Relaxed structures from a DFT study of an O vacancy near the interface of HfO2/SiO2 on Si0.75Ge0.25(001) strained to Si

They can include metastable forms and reference structures, such as a clean host or a free molecule. Learned potentials proposed many of the starting structures, and made any amorphous part.

A reaction's end (Ge22H6Hf33O129Si100), relaxed in r2SCAN:
290
Lattice="10.8885 0 0 0 10.8885 0 1.0626 -0.3853 38.1647" pbc="T T T"
O 2.842 2.761 0.083
O 8.31 8.132 0.131
Si 4.047 3.859 0.227
Si 9.475 9.268 0.204
Si 1.592 1.746 0.329
Si 1.997 7.054 0.295
Si 4.069 9.385 0.283
Si 7.203 6.977 0.405
Si 7.501 1.799 0.489
Si 9.141 3.568 0.488
Ge 2.824 0.052 1.543
Si 0.242 8.134 1.501
Si 8.512 0.048 1.637
Si 5.675 2.77 1.611
Si 3.067 5.502 1.641
Ge 5.586 8.176 1.633
Ge 8.301 5.385 1.736
Ge 0.065 2.749 1.768
Si 4.292 1.37 2.939
Ge 1.556 4.206 2.998
Si 9.807 6.785 2.963
Si 1.518 9.516 2.972
Ge 7.018 9.609 2.971
Si 6.914 4.085 3.137
Si 4.333 6.801 3.112
Si 9.764 1.288 3.178
Ge 8.4 8.153 4.348
Si 5.611 0.035 4.375
Ge 2.93 2.73 4.358
Si 8.343 2.707 4.431
Si 0.2 5.502 4.436
Si 2.909 8.193 4.372
Si 5.648 5.466 4.516
Si 0.255 10.836 4.471
Si 1.587 1.361 5.804
Si 6.972 1.36 5.757
Si 4.256 4.097 5.786
Si 9.734 4.09 5.781
Si 1.564 6.846 5.759
Si 7.04 6.824 5.824
Si 4.284 9.541 5.77
Si 9.738 9.511 5.776
Ge 8.352 -0.007 7.139
Ge 5.607 2.709 7.148
Si 2.964 0.035 7.167
Si 0.208 2.725 7.16
Ge 2.903 5.472 7.164
Si 8.408 5.466 7.172
Ge 11.065 8.14 7.174
Si 5.655 8.186 7.166
Si 9.733 1.363 8.525
Ge 6.998 4.11 8.539
Si 4.315 6.809 8.545
Ge 1.566 9.561 8.543
Si 4.289 1.361 8.592
Si 1.542 4.094 8.553
Si 9.721 6.79 8.604
Si 7.006 9.525 8.566
Si 5.686 0.016 9.938
Si 11.034 -0.002 9.911
Ge 8.353 2.687 9.949
Si 2.945 2.782 9.911
Si 5.633 5.458 9.944
Si 11.091 5.433 9.952
Ge 2.958 8.164 9.952
Si 8.358 8.174 9.951
Si 1.544 1.387 11.145
Si 9.696 4.096 11.288
Si 1.559 6.793 11.324
Si 6.983 6.813 11.295
Si 4.366 9.547 11.289
Si 6.998 1.329 11.401
Si 4.317 4.101 11.36
Si 9.693 9.543 11.355
Ge 2.95 0.089 12.513
Ge 11.041 2.645 12.564
Si 2.98 5.521 12.696
Ge 8.33 5.451 12.701
Si 11.093 8.173 12.672
Si 8.331 -0.032 12.811
Si 5.664 2.715 12.774
Ge 5.673 8.173 12.75
Ge 1.57 4.061 13.879
Si 1.641 9.573 13.882
Si 4.282 1.31 14.079
Si 9.756 1.305 14.099
Si 9.743 6.84 14.065
Si 6.994 4.074 14.187
Si 4.232 6.888 14.19
Ge 7.026 9.5 14.351
Si 2.627 2.478 15.226
Si 10.959 5.241 15.226
Si 0.537 0.144 15.311
Si 8.752 2.987 15.369
Si 3.255 8.746 15.36
Si 5.047 10.396 15.402
Si 5.828 5.725 15.453
Si 8.243 7.799 15.615
O 1.559 1.349 15.74
O 9.863 4.133 15.801
O 7.049 6.723 15.889
H 0.823 5.864 16.338
O 3.039 3.287 16.569
O 11.185 10.208 16.716
H 5.279 -0.059 16.81
O 8.324 2.307 16.791
O 2.483 8.631 16.837
O 5.098 5.363 16.867
O 8.901 8.019 17.108
H 8.032 0.011 17.304
H 8.143 10.206 17.541
Si 1.265 9.316 17.689
Si 2.55 3.344 18.109
O 6.595 3.654 18.114
O 0.999 3.907 18.198
O 9.958 5.836 18.159
Si 8.081 2.955 18.272
Si 5.313 4.641 18.291
Si 9.778 7.435 18.35
O 11.223 8.166 18.353
O 2.634 1.856 18.718
Si 10.341 4.334 18.707
O 3.825 4.145 18.777
O 1.916 10.217 18.868
O 7.723 1.745 19.286
O 5.849 5.621 19.47
Si 2.026 0.729 19.684
O 9.01 7.731 19.779
O 11.408 1.252 20.048
O 6.652 10.223 20.135
O 10.554 4.506 20.302
Si 7.57 0.657 20.464
O 9.114 0.202 20.731
O 2.896 0.572 21.034
Si 6.348 5.209 20.961
O 7.795 4.534 21.196
Si 10.396 1.007 21.26
Si 9.193 7.984 21.375
Hf 6.008 8.863 21.416
O 5.271 4.155 21.602
O 6.374 6.678 21.671
O 7.065 1.304 21.847
O 3.257 5.765 21.812
O 10.366 8.932 21.767
Hf 9.667 4.434 21.992
O 4.18 8.242 22.035
O 10.019 2.384 22.112
O 9.302 6.564 22.217
O 7.845 8.584 22.172
O 2.826 3.149 22.321
Si 3.872 4.365 22.35
O 1.576 7.713 22.283
O 11.104 0.273 22.517
Si 3.037 7.197 22.514
O 5.427 10.278 22.729
Hf 3.117 1.038 22.948
O 11.268 4.811 23.282
Hf 0.707 9.223 23.283
O 2.604 9.95 23.449
Hf 7.557 6.64 23.482
Hf 6.566 0.869 23.71
O 4.872 1.955 23.746
O 1.584 1.822 23.919
O 3.821 4.602 24.007
O 6.454 5.009 23.973
Hf 10.429 1.535 24.145
O 8.837 4.86 24.106
O 8.403 1.979 24.203
O 3.352 7.209 24.191
O 5.882 7.612 24.228
Hf 1.828 3.839 24.328
Hf 4.45 9.19 24.278
O 11.459 7.819 24.808
Hf 10.412 6.029 24.88
O 8.723 7.451 24.934
O 10.628 10.588 24.899
Hf 5.029 5.919 25.145
O 6.208 10.152 25.057
O 3.7 0.341 25.226
Hf 7.488 3.611 25.183
O 10.982 3.084 25.422
O 1.366 5.483 25.612
O 6.555 1.679 25.713
Hf 4.518 2.198 25.886
O 2.698 3.021 26.062
O 5.572 4.013 26.091
Hf 2.147 7.315 26.163
O 3.705 8.769 26.177
O 6.695 6.26 26.484
O 3.744 6.022 26.665
O 8.588 9.764 26.681
O 9.776 5.989 26.758
Hf 6.803 -0.252 26.923
Hf 8.288 7.579 26.933
O 1.443 0.77 27.009
O 1.27 9.112 27.023
Hf 10.508 10.41 26.95
O 7.984 3.752 27.072
Hf 3.008 10.467 27.058
O 9.912 1.446 27.186
Hf 0.929 2.711 27.315
O 4.676 0.885 27.517
O 6.48 8.807 27.714
Hf 6.499 4.911 28.057
O 1.926 6.893 28.223
O 9.965 7.94 28.169
O 7.256 1.126 28.352
O 10.379 3.907 28.358
Hf 8.867 2.486 28.537
O 2.229 3.784 28.48
O 4.892 3.66 28.614
Hf 3.364 5.465 28.65
O 8.015 6.167 28.707
Hf 9.946 5.849 28.903
O 5.211 6.381 29.005
O 2.76 9.707 29.023
O 10.609 10.326 29.034
Hf 0.823 8.505 29.134
Hf 5.586 1.873 29.363
O 0.913 1.86 29.506
Hf 5.754 8.32 29.547
O 7.288 3.461 29.563
O 5.398 10.473 29.816
O 3.718 1.497 30.057
O 11.054 6.932 30.269
O 9.267 1.871 30.431
Hf 2.346 2.961 30.359
O 2.893 5.107 30.537
O 7.371 8.195 30.525
Hf 10.889 0.482 30.744
Hf 3.593 10.351 30.676
O 9.526 4.657 30.892
O 4.391 8.459 31.047
O 0.912 9.353 31.044
O 5.84 2.495 31.396
Hf 7.918 3.235 31.552
O 1.935 0.848 31.759
O 1.044 3.679 31.81
Si 10.564 4.495 32.11
Si 7.698 8.396 32.094
O 3.492 3.373 32.227
O 7.061 4.92 32.226
Hf 11.152 7.861 32.298
O 9.869 0.082 32.433
O 2.379 7.204 32.418
O 9.159 7.836 32.361
O 7.448 9.944 32.464
Hf 2.501 5.176 32.614
Si 4.821 2.592 32.671
O 7.795 1.696 32.786
O 11.221 5.805 32.777
O 6.487 7.582 32.91
O 3.201 9.828 32.857
O 4.25 1.109 33.043
Si 8.395 0.235 33.076
Si 2.737 0.467 33.147
O 4.711 5.934 33.094
Hf 4.041 7.942 33.117
O 9.742 3.577 33.209
Si 6.361 5.928 33.242
O 5.429 3.312 34.004
O 11.185 8.711 34.09
O 1.912 0.77 34.464
O 2.425 5.177 34.576
O 8.25 0.05 34.7
O 7.171 5.827 34.656
Si 9.964 3.422 34.871
O 3.402 7.59 34.974
O 11.493 2.874 35.208
O 8.774 2.493 35.411
O 9.624 4.901 35.414
O 9.246 7.457 35.396
O 3.474 2.533 35.482
Si 5.101 2.786 35.53
Si 10.745 8.124 35.52
Si 1.942 1.953 35.584
Si 8.475 6.047 35.612
Si 2.425 6.428 35.598
Si 7.792 1.225 35.709
O 6.179 1.552 35.662
O 11.807 6.959 35.88
O 5.437 3.778 36.784
O 10.806 9.197 36.771
O 1.847 1.262 37.047
O 2.835 5.851 37.067
O 7.863 5.969 37.114
O 8.114 0.759 37.213
H 5.786 9.573 37.242
H 10.703 3.62 37.336
O 4.017 7.902 37.971

A reaction's end (Ge22H6Hf33O129Si100), relaxed in r2SCAN:
290
Lattice="10.8885 0 0 0 10.8885 0 1.0626 -0.3853 38.1647" pbc="T T T"
O 2.845 2.765 0.083
O 8.313 8.135 0.131
Si 4.05 3.864 0.226
Si 9.478 9.272 0.204
Si 1.595 1.75 0.33
Si 2 7.058 0.296
Si 4.073 9.389 0.282
Si 7.207 6.981 0.404
Si 7.504 1.803 0.489
Si 9.145 3.572 0.488
Ge 2.829 0.056 1.542
Si 0.246 8.139 1.501
Si 8.516 0.052 1.637
Si 5.679 2.775 1.61
Si 3.072 5.506 1.641
Ge 5.59 8.181 1.633
Ge 8.305 5.389 1.735
Ge 0.069 2.754 1.768
Si 4.297 1.374 2.939
Ge 1.56 4.21 2.999
Si 9.811 6.789 2.962
Si 1.523 9.52 2.971
Ge 7.023 9.613 2.971
Si 6.919 4.09 3.136
Si 4.338 6.805 3.112
Si 9.768 1.292 3.178
Ge 8.406 8.158 4.349
Si 5.616 0.04 4.375
Ge 2.935 2.734 4.358
Si 8.347 2.713 4.43
Si 0.205 5.507 4.436
Si 2.914 8.198 4.371
Si 5.653 5.47 4.515
Si 0.261 10.841 4.47
Si 1.592 1.364 5.803
Si 6.978 1.366 5.756
Si 4.261 4.102 5.786
Si 9.738 4.095 5.78
Si 7.045 6.828 5.824
Si 1.569 6.851 5.758
Si 4.289 9.546 5.769
Si 9.745 9.517 5.775
Ge 8.361 0.001 7.136
Ge 5.611 2.714 7.148
Si 2.969 0.039 7.168
Si 0.213 2.729 7.158
Ge 2.909 5.478 7.162
Si 8.413 5.471 7.172
Ge 11.072 8.145 7.174
Si 5.661 8.192 7.165
Si 9.741 1.368 8.527
Si 1.549 4.097 8.548
Ge 7.002 4.116 8.54
Si 4.32 6.816 8.546
Ge 1.572 9.564 8.545
Si 4.294 1.365 8.593
Si 9.728 6.795 8.604
Si 7.014 9.533 8.559
Si 5.697 0.02 9.934
Si 11.041 0.002 9.914
Ge 8.36 2.695 9.949
Si 2.947 2.786 9.91
Si 11.1 5.435 9.949
Si 5.637 5.464 9.944
Si 8.365 8.185 9.945
Ge 2.964 8.169 9.957
Si 1.549 1.393 11.15
Si 9.704 4.104 11.287
Si 1.566 6.791 11.325
Si 6.989 6.827 11.287
Si 4.378 9.554 11.288
Si 7.007 1.334 11.399
Si 4.318 4.106 11.358
Si 9.7 9.545 11.357
Ge 2.969 0.1 12.511
Ge 11.04 2.648 12.567
Si 2.983 5.519 12.705
Ge 8.343 5.476 12.689
Si 11.099 8.168 12.672
Si 8.34 -0.026 12.812
Si 5.67 2.722 12.764
Ge 5.68 8.176 12.751
Ge 1.566 4.059 13.888
Si 1.664 9.565 13.86
Si 4.296 1.325 14.084
Si 9.758 1.309 14.111
Si 9.746 6.85 14.081
Si 7.001 4.099 14.152
Si 4.244 6.889 14.195
Ge 7.031 9.509 14.349
Si 2.63 2.475 15.232
Si 10.951 5.236 15.236
Si 0.554 0.123 15.282
Si 8.724 3.003 15.352
Si 3.268 8.746 15.362
Si 5.055 10.404 15.405
Si 5.843 5.727 15.458
Si 8.242 7.821 15.63
O 1.593 1.308 15.731
O 9.853 4.125 15.811
O 7.058 6.73 15.905
H 0.815 5.855 16.349
O 3.008 3.291 16.58
O 8.177 2.366 16.746
O 11.195 10.132 16.652
H 5.296 -0.057 16.814
O 2.507 8.614 16.845
O 5.119 5.336 16.866
O 8.883 8.08 17.125
H 10.729 1.773 17.569
H 10.268 1.214 17.715
Si 1.271 9.298 17.673
Si 2.507 3.371 18.117
O 9.911 5.858 18.146
O 6.508 3.605 18.23
O 0.952 3.926 18.188
Si 8.017 2.944 18.264
Si 5.271 4.651 18.316
Si 9.761 7.46 18.352
O 11.223 8.161 18.354
O 2.605 1.889 18.738
Si 10.286 4.352 18.693
O 3.762 4.202 18.782
O 1.895 10.242 18.836
O 7.752 1.669 19.229
O 5.817 5.652 19.476
Si 2.02 0.734 19.687
O 9.005 7.747 19.788
O 11.416 1.251 20.094
O 6.658 10.198 20.127
O 10.511 4.512 20.288
Si 7.569 0.637 20.452
O 9.112 0.193 20.753
O 2.906 0.556 21.024
Si 6.334 5.213 20.957
O 7.779 4.533 21.191
Si 10.388 1.004 21.284
Si 9.185 7.985 21.385
Hf 6.002 8.85 21.414
O 5.257 4.155 21.594
O 6.367 6.676 21.679
O 7.046 1.306 21.819
O 3.243 5.761 21.814
O 10.358 8.93 21.783
Hf 9.652 4.432 21.992
O 4.172 8.236 22.042
O 10.012 2.384 22.127
O 9.291 6.561 22.219
O 7.836 8.582 22.182
O 2.815 3.143 22.314
Si 3.861 4.361 22.345
O 1.567 7.71 22.291
O 11.093 0.268 22.541
Si 3.027 7.192 22.518
O 5.425 10.27 22.721
Hf 3.106 1.034 22.941
O 11.259 4.809 23.28
Hf 0.702 9.22 23.296
O 2.599 9.948 23.448
Hf 7.549 6.636 23.488
Hf 6.559 0.868 23.692
O 4.862 1.947 23.736
O 1.578 1.821 23.921
O 3.814 4.593 24.004
O 6.445 5.002 23.973
O 8.828 4.856 24.108
Hf 10.422 1.531 24.163
O 8.394 1.972 24.198
O 3.345 7.202 24.195
O 5.874 7.607 24.234
Hf 1.819 3.836 24.327
Hf 4.446 9.187 24.276
O 11.453 7.815 24.816
Hf 10.406 6.024 24.881
O 8.719 7.448 24.936
O 10.626 10.582 24.912
O 6.204 10.153 25.048
Hf 5.02 5.912 25.145
O 3.693 0.337 25.226
Hf 7.478 3.605 25.183
O 10.976 3.086 25.427
O 1.361 5.479 25.611
O 6.545 1.677 25.702
Hf 4.509 2.193 25.878
O 2.691 3.02 26.063
O 5.563 4.009 26.093
Hf 2.142 7.311 26.167
O 3.699 8.767 26.175
O 6.691 6.255 26.483
O 3.739 6.018 26.668
O 8.581 9.761 26.682
O 9.771 5.987 26.76
Hf 6.798 -0.252 26.914
Hf 8.283 7.577 26.933
O 1.438 0.768 27.014
O 1.268 9.11 27.028
Hf 10.501 10.403 26.958
O 7.978 3.748 27.071
Hf 3.004 10.465 27.059
O 9.906 1.442 27.183
Hf 0.927 2.709 27.319
O 4.671 0.887 27.515
O 6.472 8.809 27.71
Hf 6.495 4.91 28.058
O 1.923 6.89 28.227
O 9.962 7.941 28.167
O 7.25 1.126 28.345
O 10.374 3.905 28.359
Hf 8.863 2.483 28.535
O 2.226 3.783 28.483
O 4.888 3.664 28.621
Hf 3.364 5.464 28.653
O 8.012 6.167 28.708
Hf 9.943 5.848 28.903
O 5.209 6.383 29.006
O 2.759 9.705 29.024
O 10.605 10.324 29.041
Hf 0.822 8.502 29.137
Hf 5.582 1.872 29.361
O 0.909 1.86 29.51
Hf 5.752 8.323 29.546
O 7.286 3.459 29.562
O 5.394 10.475 29.817
O 3.714 1.497 30.057
O 11.049 6.931 30.27
O 9.262 1.868 30.431
Hf 2.344 2.96 30.361
O 2.889 5.107 30.54
O 7.369 8.198 30.523
Hf 10.887 0.481 30.747
Hf 3.59 10.351 30.677
O 9.525 4.655 30.892
O 4.39 8.46 31.047
O 0.913 9.352 31.046
O 5.839 2.493 31.396
Hf 7.916 3.233 31.551
O 1.935 0.847 31.762
O 1.042 3.678 31.813
Si 10.562 4.494 32.112
Si 7.697 8.396 32.092
O 3.491 3.372 32.228
O 7.06 4.919 32.226
Hf 11.15 7.86 32.299
O 9.868 0.083 32.437
O 2.378 7.203 32.419
O 9.158 7.837 32.36
O 7.447 9.944 32.465
Hf 2.499 5.175 32.617
Si 4.82 2.592 32.671
O 7.793 1.697 32.788
O 11.219 5.804 32.778
O 6.486 7.581 32.908
O 3.201 9.828 32.859
O 4.25 1.109 33.044
Si 8.393 0.236 33.078
Si 2.737 0.466 33.149
O 4.71 5.933 33.096
Hf 4.04 7.941 33.117
O 9.741 3.576 33.211
Si 6.36 5.928 33.241
O 5.43 3.312 34.004
O 11.186 8.711 34.09
O 1.913 0.77 34.467
O 2.424 5.178 34.579
O 8.247 0.05 34.702
O 7.172 5.829 34.655
Si 9.964 3.423 34.872
O 3.402 7.592 34.975
O 11.492 2.875 35.209
O 8.774 2.493 35.413
O 9.624 4.902 35.415
O 9.247 7.458 35.396
O 3.474 2.536 35.482
Si 5.102 2.788 35.53
Si 10.746 8.126 35.521
Si 1.942 1.954 35.585
Si 8.476 6.049 35.612
Si 2.426 6.43 35.6
Si 7.791 1.226 35.711
O 6.179 1.554 35.665
O 11.807 6.961 35.882
O 5.439 3.782 36.782
O 10.807 9.201 36.77
O 1.849 1.265 37.048
O 2.837 5.855 37.069
O 7.864 5.973 37.115
O 8.115 0.76 37.215
H 5.79 9.576 37.241
H 10.708 3.624 37.336
O 4.022 7.905 37.971

A reaction's end (Ge22H6Hf33O129Si100), relaxed in r2SCAN:
290
Lattice="10.8885 0 0 0 10.8885 0 1.0626 -0.3853 38.1647" pbc="T T T"
O 2.849 2.789 0.081
O 8.319 8.157 0.128
Si 4.057 3.884 0.22
Si 9.486 9.291 0.199
Si 1.602 1.77 0.333
Si 2.01 7.082 0.295
Si 4.079 9.415 0.283
Si 7.214 7.001 0.404
Si 7.514 1.825 0.49
Si 9.154 3.597 0.488
Ge 2.839 0.083 1.548
Si 0.256 8.165 1.502
Si 8.53 0.077 1.638
Si 5.689 2.801 1.61
Si 3.085 5.533 1.64
Ge 5.6 8.208 1.633
Ge 8.316 5.415 1.739
Ge 0.079 2.783 1.77
Si 4.306 1.405 2.943
Ge 1.571 4.241 3.002
Si 9.82 6.82 2.966
Si 1.53 9.55 2.976
Ge 7.032 9.643 2.973
Si 6.926 4.12 3.139
Si 4.347 6.835 3.115
Si 9.777 1.323 3.181
Si 5.628 0.074 4.379
Si 8.358 2.745 4.436
Ge 2.947 2.769 4.364
Si 0.216 5.541 4.44
Si 2.925 8.232 4.376
Ge 8.417 8.193 4.354
Si 0.272 -0.012 4.477
Si 5.665 5.505 4.52
Si 1.603 1.403 5.812
Si 6.988 1.402 5.765
Si 4.273 4.14 5.794
Si 9.748 4.133 5.787
Si 1.579 6.889 5.765
Si 7.056 6.866 5.831
Si 4.299 9.584 5.776
Si 9.755 9.554 5.783
Ge 8.372 0.04 7.148
Si 2.983 0.081 7.176
Si 0.226 2.772 7.168
Ge 5.628 2.756 7.159
Ge 2.92 5.518 7.17
Si 8.426 5.513 7.182
Si 5.673 8.233 7.174
Ge 11.084 8.187 7.183
Si 9.751 1.413 8.535
Si 4.306 1.412 8.602
Si 1.558 4.146 8.563
Ge 7.018 4.161 8.556
Si 9.738 6.841 8.615
Si 4.332 6.858 8.553
Ge 1.585 9.61 8.556
Si 7.024 9.574 8.575
Si 5.711 0.073 9.947
Si 11.053 0.052 9.923
Si 2.961 2.836 9.921
Ge 8.383 2.745 9.967
Si 5.646 5.51 9.957
Si 11.112 5.491 9.967
Ge 2.982 8.216 9.965
Si 8.375 8.226 9.964
Si 1.56 1.446 11.159
Si 9.726 4.157 11.313
Si 1.582 6.85 11.341
Si 6.997 6.865 11.307
Si 4.391 9.604 11.296
Si 7.021 1.392 11.413
Si 4.326 4.157 11.377
Si 9.71 9.599 11.367
Ge 2.978 0.151 12.515
Ge 11.08 2.713 12.595
Ge 8.341 5.506 12.719
Si 2.993 5.575 12.726
Si 11.117 8.237 12.685
Si 8.359 0.037 12.823
Si 5.681 2.775 12.786
Ge 5.699 8.238 12.763
Ge 1.598 4.12 13.943
Si 1.659 9.656 13.887
Si 4.303 1.368 14.088
Si 9.772 1.387 14.118
Si 9.755 6.908 14.066
Si 6.996 4.135 14.209
Si 4.25 6.96 14.202
Ge 7.047 9.58 14.36
Si 10.923 5.283 15.234
Si 0.568 0.246 15.314
Si 2.694 2.545 15.285
Si 8.719 3.022 15.417
Si 3.26 8.811 15.365
Si 5.061 10.456 15.418
Si 5.866 5.822 15.462
Si 8.283 7.901 15.623
O 1.598 1.434 15.789
O 9.822 4.181 15.816
O 7.101 6.809 15.869
H 0.788 5.933 16.325
O 3.2 3.301 16.633
O 11.186 10.291 16.699
H 5.298 0.005 16.824
O 8.242 2.262 16.793
O 2.457 8.672 16.825
O 5.194 5.507 16.916
O 8.925 8.141 17.121
O 5.996 3.178 17.745
Si 1.281 9.425 17.677
Si 7.411 2.512 18.163
Si 2.713 3.5 18.164
O 1.389 4.405 18.23
Si 5.334 4.575 18.214
O 10.081 5.991 18.178
H 10.024 3.458 18.277
Si 9.797 7.572 18.372
O 11.215 8.355 18.431
Si 10.756 4.618 18.74
O 2.609 2.054 18.843
O 2.011 10.366 18.771
O 3.891 4.339 18.885
O 7.099 1.158 18.971
H 8.131 3.413 19.056
O 6.266 5.239 19.36
Si 2.036 0.813 19.686
O 8.978 7.757 19.787
O 11.393 1.229 20.044
O 6.631 9.862 20.195
O 10.732 4.702 20.348
Si 7.406 0.402 20.364
O 9.035 0.296 20.501
O 2.888 0.574 21.033
Si 6.431 5.058 20.958
Si 10.308 0.999 21.192
O 7.84 4.454 21.424
Si 9.181 7.96 21.382
O 5.253 4.101 21.563
O 6.353 6.568 21.574
Hf 5.949 8.667 21.558
O 6.977 1.116 21.745
O 10.341 8.938 21.726
O 3.208 5.705 21.828
O 10.005 2.391 22.044
Hf 9.775 4.434 21.984
O 4.06 8.177 22.012
O 9.344 6.539 22.212
O 2.838 3.096 22.34
Si 3.872 4.323 22.344
O 1.477 7.624 22.346
O 7.845 8.478 22.253
O 10.931 0.236 22.487
Si 2.95 7.129 22.536
O 5.303 10.24 22.746
Hf 3.14 0.984 22.941
O 11.312 4.783 23.31
Hf 11.532 9.197 23.292
Hf 7.596 6.551 23.444
O 2.532 9.913 23.445
Hf 6.542 0.79 23.667
O 4.889 1.923 23.743
O 1.562 1.754 23.87
O 3.835 4.562 24.003
O 6.458 4.958 23.975
Hf 10.406 1.495 24.107
O 8.375 1.915 24.128
O 8.87 4.806 24.112
O 5.852 7.572 24.087
O 3.314 7.17 24.21
Hf 1.843 3.768 24.333
Hf 4.388 9.159 24.294
O 11.428 7.79 24.839
Hf 10.422 5.982 24.902
O 8.694 7.378 24.926
O 10.623 10.561 24.893
O 6.198 10.093 25.038
Hf 7.49 3.55 25.145
Hf 5.029 5.895 25.123
O 3.699 0.285 25.21
O 10.988 3.029 25.409
O 1.369 5.432 25.636
O 6.568 1.618 25.691
Hf 4.536 2.158 25.876
O 2.706 2.958 26.053
O 5.577 3.97 26.077
Hf 2.138 7.272 26.172
O 3.702 8.727 26.201
O 6.663 6.256 26.468
O 3.751 5.979 26.655
O 8.589 9.724 26.661
O 9.774 5.96 26.77
Hf 8.281 7.545 26.927
Hf 10.506 10.379 26.949
Hf 6.808 10.605 26.898
O 1.439 0.737 27.01
O 7.98 3.72 27.04
O 1.267 9.083 27.029
Hf 3.003 10.435 27.066
O 9.906 1.414 27.183
Hf 0.921 2.678 27.314
O 4.676 0.85 27.505
O 6.481 8.785 27.712
Hf 6.489 4.878 28.025
O 1.936 6.868 28.231
O 9.957 7.912 28.173
O 7.25 1.096 28.337
O 10.37 3.88 28.353
Hf 8.856 2.461 28.524
O 2.226 3.755 28.471
O 4.891 3.631 28.597
Hf 3.368 5.435 28.645
O 8.001 6.14 28.688
Hf 9.934 5.822 28.909
O 5.212 6.353 28.999
O 2.755 9.689 29.027
O 10.601 10.301 29.031
Hf 0.817 8.477 29.135
Hf 5.584 1.843 29.355
O 0.909 1.836 29.502
O 7.284 3.44 29.547
Hf 5.756 8.292 29.542
O 5.398 10.456 29.817
O 3.714 1.476 30.048
O 11.051 6.905 30.269
O 9.259 1.85 30.42
Hf 2.342 2.938 30.356
O 2.894 5.077 30.534
O 7.372 8.177 30.523
Hf 10.884 0.46 30.74
Hf 3.596 10.332 30.676
O 9.523 4.639 30.888
O 4.392 8.439 31.041
O 0.901 9.332 31.042
O 5.836 2.481 31.386
Hf 7.912 3.217 31.542
O 1.933 0.829 31.757
O 1.04 3.66 31.805
Si 10.562 4.477 32.107
Si 7.699 8.38 32.093
O 3.486 3.35 32.229
O 7.063 4.903 32.226
Hf 11.152 7.841 32.299
O 9.867 0.074 32.434
O 2.382 7.183 32.411
O 9.159 7.817 32.36
O 7.452 9.927 32.469
Hf 2.5 5.156 32.615
Si 4.821 2.574 32.666
O 7.79 1.683 32.779
O 11.221 5.785 32.776
O 6.487 7.566 32.907
O 3.2 9.811 32.852
O 4.253 1.089 33.036
Si 8.394 0.225 33.078
Si 2.738 0.451 33.145
O 4.713 5.916 33.095
Hf 4.044 7.924 33.111
O 9.741 3.563 33.208
Si 6.364 5.912 33.242
O 5.434 3.297 33.996
O 11.19 8.703 34.084
O 1.92 0.763 34.466
O 2.427 5.175 34.579
O 8.248 0.048 34.703
O 7.178 5.819 34.656
Si 9.967 3.418 34.869
O 3.405 7.588 34.968
O 11.496 2.868 35.204
O 8.775 2.492 35.41
O 9.629 4.899 35.41
O 9.252 7.457 35.393
O 3.479 2.532 35.476
Si 5.106 2.787 35.528
Si 10.751 8.125 35.519
Si 1.948 1.95 35.582
Si 8.482 6.047 35.612
Si 2.429 6.429 35.598
Si 7.794 1.225 35.714
O 6.182 1.552 35.669
O 11.81 6.959 35.881
O 5.443 3.79 36.772
O 10.815 9.207 36.762
O 1.856 1.271 37.051
O 2.847 5.87 37.071
O 7.875 5.981 37.117
O 8.123 0.77 37.22
H 5.793 9.607 37.242
H 10.717 3.65 37.336
O 4.029 7.931 37.967
